Relaxed surfaces of Sn3PtSe4S4 (P-3m1)

Miller indices refer to the conventional cell with roughly a = 3.7 Å, c = 47.1 Å. A slab's termination, or an adsorbate's site, needn't be the most stable one. Unless it was free, the lattice is the bulk crystal's, which may come from another functional.

A (0001) slab (2 Pt, 8 S, 8 Se and 6 Sn atoms), relaxed in r2SCAN+rVV10 with the first 18 atoms held:
24
Lattice="3.7157 0 0 -1.8579 3.2179 0 0 0 58.5668" pbc="T T F"
Se 1.858 1.073 12.965
Pt 0 0 14.269
Se 0 2.145 15.576
Se 1.858 1.073 18.591
Sn 0 0 20.205
Se 0 2.145 21.819
Se 1.858 1.073 24.835
Pt 0 0 26.141
Se 0 2.145 27.446
S 1.858 1.073 30.376
Sn 0 0 31.825
S 0 2.145 33.27
S 1.858 1.073 36.269
Sn 0 0 37.714
S 0 2.145 39.16
Se 1.858 1.073 42.238
Sn 0 0 43.848
Se 0 2.145 45.458
S 1.858 1.073 7.14
Sn 0 0 8.586
S 0 2.145 10.035
S 1.858 1.073 48.535
Sn 0 0 49.982
S 0 2.145 51.427

A (0001) slab (2 Pt, 8 S, 8 Se and 6 Sn atoms), relaxed in r2SCAN+rVV10 with the first 18 atoms held:
24
Lattice="3.7157 0 0 -1.8579 3.2179 0 0 0 58.4879" pbc="T T F"
S 1.858 1.073 13.437
Sn 0 0 14.884
S 0 2.145 16.329
S 1.858 1.073 19.327
Sn 0 0 20.773
S 0 2.145 22.222
Se 1.858 1.073 25.152
Pt 0 0 26.456
Se 0 2.145 27.763
Se 1.858 1.073 30.779
Sn 0 0 32.393
Se 0 2.145 34.007
Se 1.858 1.073 37.022
Pt 0 0 38.329
Se 0 2.145 39.633
S 1.858 1.073 42.563
Sn 0 0 44.012
S 0 2.145 45.458
Se 1.858 1.073 7.14
Sn 0 0 8.748
Se 0 2.145 10.357
S 1.858 1.073 48.458
Sn 0 0 49.904
S 0 2.145 51.348

A (01-18) slab (8 Pt, 32 S, 32 Se and 24 Sn atoms), relaxed in r2SCAN+rVV10 with the first 48 atoms held:
96
Lattice="3.7157 0 0 0 53.8386 0 0 0 23.4728" pbc="T T F"
Se 1.858 0.476 9.994
S 1.858 27.446 9.966
S 0 34.158 9.976
Se 1.858 40.812 10.017
S 0 6.881 10.17
S 1.858 13.595 10.179
Se 0 20.376 10.151
Sn 0 29.229 10.217
Sn 1.858 35.94 10.227
Se 0 47.292 10.153
Pt 0 2.136 10.311
Sn 1.858 22.303 10.323
Pt 0 42.47 10.336
Sn 1.858 49.223 10.323
Sn 1.858 8.667 10.42
Sn 0 15.377 10.43
Se 0 24.23 10.496
S 1.858 31.011 10.468
S 0 37.726 10.476
Se 0 51.153 10.494
Se 1.858 3.795 10.63
S 0 10.449 10.671
S 1.858 17.161 10.68
Se 1.858 44.131 10.653
Se 0 2.014 12.82
S 0 28.984 12.792
S 1.858 35.696 12.802
Se 0 42.351 12.843
S 1.858 8.42 12.997
S 0 15.134 13.005
Se 1.858 21.915 12.977
Sn 1.858 30.768 13.043
Se 1.858 48.831 12.979
Pt 1.858 3.675 13.137
Sn 0 23.842 13.15
Sn 0 37.479 13.053
Sn 0 50.761 13.15
Sn 0 10.205 13.246
Pt 1.858 44.009 13.162
Sn 1.858 16.916 13.256
Se 1.858 25.769 13.322
S 0 32.55 13.294
S 1.858 39.264 13.302
Se 1.858 52.692 13.32
Se 0 5.333 13.456
S 1.858 11.988 13.497
S 0 18.699 13.507
Se 0 45.67 13.479
Se 1.858 19.041 6.686
S 0 26.284 6.673
S 1.858 32.992 6.677
Se 1.858 45.88 6.732
S 1.858 5.682 6.894
S 0 12.441 6.877
Se 0 39.36 7.098
Se 0 52.841 7.127
Sn 0 20.606 7.527
Sn 1.858 27.696 7.481
Sn 0 34.405 7.485
Sn 0 47.478 7.522
Pt 1.858 0.531 7.58
Se 1.858 22.605 7.605
Pt 1.858 40.87 7.599
Se 1.858 49.478 7.592
Sn 0 7.106 7.682
Sn 1.858 13.848 7.694
S 0 29.563 7.675
S 1.858 36.274 7.686
Se 0 2.217 7.777
Se 0 42.552 7.808
S 1.858 8.972 7.87
S 0 15.715 7.889
S 1.858 30.431 15.584
S 0 37.173 15.602
Se 1.858 3.593 15.665
Se 1.858 43.928 15.696
S 0 9.871 15.787
S 1.858 16.582 15.798
Sn 0 32.297 15.779
Sn 1.858 39.039 15.791
Pt 0 5.275 15.874
Se 0 23.541 15.868
Sn 1.858 25.539 15.946
Pt 0 45.614 15.893
Se 0 50.506 15.881
Sn 1.858 11.741 15.988
Sn 0 18.449 15.992
Sn 1.858 52.506 15.951
Se 1.858 47.143 16.346
Se 1.858 6.785 16.375
S 1.858 33.705 16.595
S 0 40.463 16.579
Se 0 0.266 16.741
S 0 13.153 16.796
S 1.858 19.861 16.799
Se 0 27.104 16.787
